Relaxed crystal structures

PtBe5 (F-43m), relaxed in r2SCAN+rVV10:
{"group": "F-43m", "cell": {"a": 5.953}, "sites": [["Pt", "4a", 0, 0, 0], ["Be", "4c", 0.25, 0.25, 0.25], ["Be", "16e", 0.6245, 0.6245, 0.6245]]}

CaAu5 (F-43m), relaxed in r2SCAN+rVV10:
{"group": "F-43m", "cell": {"a": 7.747}, "sites": [["Ca", "4a", 0, 0, 0], ["Au", "4c", 0.25, 0.25, 0.25], ["Au", "16e", 0.6247, 0.6247, 0.6247]]}

KBaPt4 (F-43m), relaxed in r2SCAN+rVV10:
{"group": "F-43m", "cell": {"a": 7.83}, "sites": [["Ba", "4a", 0, 0, 0], ["K", "4c", 0.25, 0.25, 0.25], ["Pt", "16e", 0.6247, 0.6247, 0.6247]]}

RbKPt4 (F-43m), relaxed in r2SCAN+rVV10:
{"group": "F-43m", "cell": {"a": 7.778}, "sites": [["Rb", "4a", 0, 0, 0], ["K", "4c", 0.25, 0.25, 0.25], ["Pt", "16e", 0.6248, 0.6248, 0.6248]]}

CsBaPt4 (F-43m), relaxed in r2SCAN+rVV10:
{"group": "F-43m", "cell": {"a": 7.97}, "sites": [["Ba", "4a", 0, 0, 0], ["Cs", "4c", 0.25, 0.25, 0.25], ["Pt", "16e", 0.6252, 0.6252, 0.6252]]}

CsBaPt4 (F-43m), relaxed in r2SCAN:
{"group": "F-43m", "cell": {"a": 8.021}, "sites": [["Ba", "4a", 0, 0, 0], ["Cs", "4c", 0.25, 0.25, 0.25], ["Pt", "16e", 0.6252, 0.6252, 0.6252]]}

RbBaPt4 (F-43m), relaxed in r2SCAN+rVV10:
{"group": "F-43m", "cell": {"a": 7.892}, "sites": [["Ba", "4a", 0, 0, 0], ["Rb", "4c", 0.25, 0.25, 0.25], ["Pt", "16e", 0.6249, 0.6249, 0.6249]]}

CsRaPt4 (F-43m), relaxed in r2SCAN+rVV10:
{"group": "F-43m", "cell": {"a": 8.036}, "sites": [["Ra", "4a", 0, 0, 0], ["Cs", "4c", 0.25, 0.25, 0.25], ["Pt", "16e", 0.6249, 0.6249, 0.6249]]}

RbBaPt4 (F-43m), relaxed in r2SCAN:
{"group": "F-43m", "cell": {"a": 7.938}, "sites": [["Ba", "4a", 0, 0, 0], ["Rb", "4c", 0.25, 0.25, 0.25], ["Pt", "16e", 0.6249, 0.6249, 0.6249]]}
